Relaxed surfaces of TiMg2B4 (R-3m)

Miller indices refer to the conventional cell with roughly a = 3.0 Å, c = 28.0 Å. A slab's termination, or an adsorbate's site, needn't be the most stable one. Unless it was free, the lattice is the bulk crystal's, which may come from another functional.

A (0001) slab (4 B, 2 Mg and 1 Ti atoms), relaxed in RPBE:
7
Lattice="3.0823 0 0 -1.5412 2.6694 0 0 0 21.4774" pbc="T T F"
Mg 0 0 7.316
B 1.541 0.89 9.146
B 0 1.78 9.147
Ti 0 0 10.739
B 1.541 0.89 12.33
B 0 1.78 12.331
Mg 0 0 14.161

A (0001) slab with Cl added as an adsorbate (16 B, 1 Cl, 8 Mg and 4 Ti atoms), relaxed in RPBE with the first 16 atoms held:
29
Lattice="6.1646 0 0 -3.0823 5.3387 0 0 0 21.4774" pbc="T T F"
Mg 0 0 6.066
Mg 3.082 0 6.066
Mg -1.541 2.669 6.066
Mg 1.541 2.669 6.066
B 1.541 0.89 7.896
B 4.623 0.89 7.896
B 0 1.78 7.897
B 3.082 1.78 7.897
B 0 3.559 7.896
B 3.082 3.559 7.896
B -1.541 4.449 7.897
B 1.541 4.449 7.897
Ti 0 0 9.489
Ti 3.082 0 9.489
Ti -1.541 2.669 9.489
Ti 1.541 2.669 9.489
B 4.623 0.89 11.04
B 1.541 0.882 11.094
B -0.002 1.778 11.063
B 3.085 1.778 11.063
B -0.007 3.563 11.094
B 3.089 3.563 11.094
B -1.541 4.449 11.107
B 1.541 4.451 11.063
Mg 1.541 2.669 12.835
Mg 3.111 0.017 12.886
Mg 6.135 0.017 12.886
Mg 4.623 2.636 12.886
Cl -1.541 4.449 14.692

A (0001) slab with Cl added as an adsorbate (16 B, 1 Cl, 8 Mg and 4 Ti atoms), relaxed in RPBE with the first 16 atoms held:
29
Lattice="6.1646 0 0 -3.0823 5.3387 0 0 0 21.4774" pbc="T T F"
Mg 0 0 6.066
Mg 3.082 0 6.066
Mg -1.541 2.669 6.066
Mg 1.541 2.669 6.066
B 1.541 0.89 7.896
B 4.623 0.89 7.896
B 0 1.78 7.897
B 3.082 1.78 7.897
B 0 3.559 7.896
B 3.082 3.559 7.896
B -1.541 4.449 7.897
B 1.541 4.449 7.897
Ti 0 0 9.489
Ti 3.082 0 9.489
Ti -1.541 2.669 9.489
Ti 1.541 2.669 9.489
B 4.625 0.891 11.046
B -0.001 1.779 11.047
B 1.54 0.886 11.075
B 3.083 1.784 11.076
B -0.004 3.56 11.075
B 3.084 3.56 11.109
B -1.543 4.448 11.11
B 1.545 4.448 11.076
Mg -0.019 0.034 12.87
Mg 3.097 0.009 12.87
Mg -1.522 2.636 12.87
Mg 1.526 2.661 12.87
Cl -2.312 4.004 14.761

A (0001) slab with Cl added as an adsorbate (16 B, 1 Cl, 8 Mg and 4 Ti atoms), relaxed in RPBE with the first 16 atoms held:
29
Lattice="6.1646 0 0 -3.0823 5.3387 0 0 0 21.4774" pbc="T T F"
Mg 0 0 6.066
Mg 3.082 0 6.066
Mg -1.541 2.669 6.066
Mg 1.541 2.669 6.066
B 1.541 0.89 7.896
B 4.623 0.89 7.896
B 0 1.78 7.897
B 3.082 1.78 7.897
B 0 3.559 7.896
B 3.082 3.559 7.896
B -1.541 4.449 7.897
B 1.541 4.449 7.897
Ti 0 0 9.489
Ti 3.082 0 9.489
Ti -1.541 2.669 9.489
Ti 1.541 2.669 9.489
B 1.544 0.891 11.085
B 4.621 0.891 11.085
B 0 1.783 11.085
B 3.082 1.78 11.055
B 0 3.559 11.054
B 3.082 3.556 11.085
B -1.538 4.447 11.085
B 1.538 4.447 11.085
Mg 0 0 12.758
Mg 3.082 0 12.902
Mg -1.541 2.669 12.902
Mg 1.541 2.669 12.902
Cl 0 0 15.046

A (0001) slab with OH added as an adsorbate (16 B, 1 H, 8 Mg, 1 O and 4 Ti atoms), relaxed in RPBE with the first 16 atoms held:
30
Lattice="6.1646 0 0 -3.0823 5.3387 0 0 0 21.4774" pbc="T T F"
Mg 0 0 6.066
Mg 3.082 0 6.066
Mg -1.541 2.669 6.066
Mg 1.541 2.669 6.066
B 1.541 0.89 7.896
B 4.623 0.89 7.896
B 0 1.78 7.897
B 3.082 1.78 7.897
B 0 3.559 7.896
B 3.082 3.559 7.896
B -1.541 4.449 7.897
B 1.541 4.449 7.897
Ti 0 0 9.489
Ti 3.082 0 9.489
Ti -1.541 2.669 9.489
Ti 1.541 2.669 9.489
B 1.538 0.892 11.079
B 4.627 0.892 11.079
B 0 1.779 11.061
B 3.082 1.787 11.09
B 0 3.555 11.079
B 3.082 3.559 11.067
B -1.548 4.445 11.09
B 1.548 4.445 11.09
Mg 0 0 12.923
Mg 3.082 0 12.856
Mg -1.541 2.669 12.923
Mg 1.541 2.669 12.923
O 3.082 3.559 14.029
H 3.082 3.559 15

A (0001) slab with OH added as an adsorbate (16 B, 1 H, 8 Mg, 1 O and 4 Ti atoms), relaxed in RPBE with the first 16 atoms held:
30
Lattice="6.1646 0 0 -3.0823 5.3387 0 0 0 21.4774" pbc="T T F"
Mg 0 0 6.066
Mg 3.082 0 6.066
Mg -1.541 2.669 6.066
Mg 1.541 2.669 6.066
B 1.541 0.89 7.896
B 4.623 0.89 7.896
B 0 1.78 7.897
B 3.082 1.78 7.897
B 0 3.559 7.896
B 3.082 3.559 7.896
B -1.541 4.449 7.897
B 1.541 4.449 7.897
Ti 0 0 9.489
Ti 3.082 0 9.489
Ti -1.541 2.669 9.489
Ti 1.541 2.669 9.489
B 1.541 0.887 11.06
B 4.623 0.889 11.087
B -0.004 1.775 11.084
B 3.085 1.775 11.083
B 0.003 3.564 11.083
B 3.078 3.564 11.083
B -1.542 4.451 11.061
B 1.541 4.45 11.088
Mg 0.034 0 12.9
Mg 3.047 0 12.899
Mg 1.541 2.675 12.889
Mg 4.623 2.664 12.889
O 4.622 0 14.129
H 4.62 0 15.096
